Relaxed structures: Fm-3m Co2FeAl(111) on P-3m1 Sm2O2S(0001)

1 cell of Co2FeAl(111) on 1 of Sm2O2S(0001), with [01-1] along [11-20]; the film is strained by −2.5% and −2.5% in the plane and +2.7% along its normal. The learned potential PET-MAD placed the film on the substrate, for up to three pairs of terminations. DFT then relaxed up to 6 Å on each side of the interface, with the rest of the substrate held and the rest of the film rigid, and the same atoms of each slab alone.

The interface (4 Al, 8 Co, 4 Fe, 6 O, 3 S and 6 Sm atoms), relaxed in r2SCAN+rVV10:
31
Lattice="3.8919 0 0 -1.946 3.3705 0 0 0 46.08" pbc="T T F"
O -0.001 2.246 6.914
Sm 1.945 1.122 7.47
S 3.889 0.001 9.319
Sm -0.004 2.245 11.166
O 1.946 1.123 11.701
O 0 2.247 13.437
Sm 1.946 1.123 14.039
S 0 0 15.929
Sm 0 2.247 17.818
O 1.946 1.123 18.421
O 0 2.247 20.157
Sm 1.946 1.123 20.754
S 3.891 0 22.628
Sm 0 2.246 24.505
O 1.945 1.123 25.01
Fe 1.942 1.124 26.908
Co -0.004 2.247 27.642
Al 3.887 0 28.444
Co 1.941 1.124 29.302
Fe -0.005 2.247 30.142
Co 3.887 0.001 30.943
Al 1.94 1.124 31.785
Co -0.007 2.248 32.598
Fe 3.885 0.001 33.435
Co 1.939 1.125 34.272
Al -0.007 2.248 35.108
Co 3.885 0.001 35.945
Fe 1.939 1.125 36.782
Co -0.007 2.248 37.619
Al 3.885 0.001 38.456
Co 1.939 1.125 39.292

The slab of P-3m1 Sm2O2S(0001) alone (6 O, 3 S and 6 Sm atoms), relaxed in r2SCAN+rVV10:
15
Lattice="3.8919 0 0 -1.946 3.3705 0 0 0 32" pbc="T T F"
O -0.001 2.246 6.983
Sm 1.945 1.122 7.539
S 3.889 0.001 9.388
Sm -0.004 2.245 11.234
O 1.946 1.123 11.77
O 0 2.247 13.505
Sm 1.946 1.123 14.108
S 0 0 15.998
Sm 0 2.247 17.887
O 1.946 1.123 18.49
O 0 2.247 20.225
Sm 1.946 1.123 20.824
S 0 0 22.709
Sm 0 2.247 24.599
O 1.946 1.123 25.19

The strained slab of Fm-3m Co2FeAl(111) alone (4 Al, 8 Co and 4 Fe atoms), relaxed in r2SCAN+rVV10:
16
Lattice="3.8919 0 0 -1.946 3.3705 0 0 0 25.6" pbc="T T F"
Fe 1.938 1.122 6.705
Co -0.006 2.245 7.435
Al 1.94 3.368 8.236
Co 1.94 1.121 9.074
Fe -0.005 2.244 9.931
Co 1.941 3.368 10.726
Al 1.94 1.121 11.574
Co -0.006 2.245 12.382
Fe 1.94 3.368 13.218
Co 1.94 1.121 14.055
Al -0.006 2.245 14.892
Co 1.94 3.368 15.729
Fe 1.94 1.121 16.566
Co -0.006 2.245 17.402
Al 1.94 3.368 18.239
Co 1.94 1.121 19.076

The interface (4 Al, 8 Co, 4 Fe, 6 O, 3 S and 6 Sm atoms), relaxed in r2SCAN+rVV10:
31
Lattice="3.8919 0 0 -1.946 3.3705 0 0 0 46.08" pbc="T T F"
O -0.001 2.246 6.891
Sm 1.945 1.122 7.446
S 3.889 0.001 9.296
Sm -0.004 2.245 11.142
O 1.946 1.123 11.678
O 0 2.247 13.413
Sm 1.946 1.123 14.016
S 0 0 15.905
Sm 0 2.247 17.795
O 1.946 1.123 18.398
O 0 2.247 20.133
Sm 1.946 1.123 20.729
S 3.891 0 22.61
Sm -0.002 2.247 24.489
O 1.944 1.124 25
Al 1.944 1.123 26.831
Co -0.002 2.247 27.699
Fe 1.945 3.37 28.288
Co 1.943 1.124 29.264
Al -0.003 2.247 30.076
Co 3.889 0 30.882
Fe 1.942 1.124 31.691
Co -0.004 2.248 32.517
Al 3.888 0.001 33.353
Co 1.942 1.124 34.19
Fe -0.004 2.248 35.027
Co 3.888 0.001 35.864
Al 1.942 1.124 36.701
Co -0.004 2.248 37.537
Fe 3.888 0.001 38.374
Co 1.942 1.124 39.211

The strained slab of Fm-3m Co2FeAl(111) alone (4 Al, 8 Co and 4 Fe atoms), relaxed in r2SCAN+rVV10:
16
Lattice="3.8919 0 0 -1.946 3.3705 0 0 0 25.6" pbc="T T F"
Al 1.937 1.124 6.693
Co -0.009 2.247 7.551
Fe 1.939 3.37 8.161
Co 1.937 1.124 9.123
Al -0.008 2.247 9.932
Co 3.883 0 10.744
Fe 1.938 1.124 11.559
Co -0.008 2.247 12.382
Al 3.884 0 13.218
Co 1.938 1.123 14.055
Fe -0.008 2.247 14.892
Co 3.884 0 15.729
Al 1.938 1.123 16.566
Co -0.008 2.247 17.402
Fe 3.884 0 18.239
Co 1.938 1.123 19.076

The interface (4 Al, 8 Co, 4 Fe, 6 O, 3 S and 6 Sm atoms), relaxed in r2SCAN+rVV10:
31
Lattice="3.8919 0 0 -1.946 3.3705 0 0 0 46.08" pbc="T T F"
O -0.001 2.246 6.933
Sm 1.945 1.122 7.489
S 3.889 0.001 9.338
Sm -0.004 2.245 11.184
O 1.946 1.123 11.72
O 0 2.247 13.455
Sm 1.946 1.123 14.058
S 0 0 15.948
Sm 0 2.247 17.837
O 1.946 1.123 18.44
O 0 2.247 20.175
Sm 1.946 1.124 20.776
S -0.001 0.001 22.66
Sm -0.002 2.25 24.558
O 1.945 1.126 24.979
Co 1.947 1.127 26.827
Fe 0.001 0.003 27.706
Co -0.001 2.251 28.377
Al 1.947 1.127 29.304
Co 0.001 0.004 30.134
Fe 0.001 2.251 30.956
Co 1.947 1.127 31.764
Al 0.001 0.004 32.6
Co 0.001 2.251 33.436
Fe 1.947 1.128 34.273
Co 0.001 0.004 35.11
Al 0.001 2.251 35.947
Co 1.947 1.128 36.784
Fe 0.001 0.004 37.62
Co 0.001 2.251 38.457
Al 1.947 1.128 39.294

The strained slab of Fm-3m Co2FeAl(111) alone (4 Al, 8 Co and 4 Fe atoms), relaxed in r2SCAN+rVV10:
16
Lattice="3.8919 0 0 -1.946 3.3705 0 0 0 25.6" pbc="T T F"
Co 1.938 1.141 6.647
Fe -0.008 0.018 7.511
Co -0.008 2.265 8.17
Al 1.938 1.141 9.083
Co -0.008 0.018 9.91
Fe -0.008 2.265 10.739
Co 1.938 1.142 11.547
Al -0.008 0.018 12.382
Co -0.008 2.265 13.218
Fe 1.938 1.141 14.055
Co -0.008 0.018 14.892
Al -0.008 2.265 15.729
Co 1.938 1.141 16.566
Fe -0.008 0.018 17.402
Co -0.008 2.265 18.239
Al 1.938 1.141 19.076
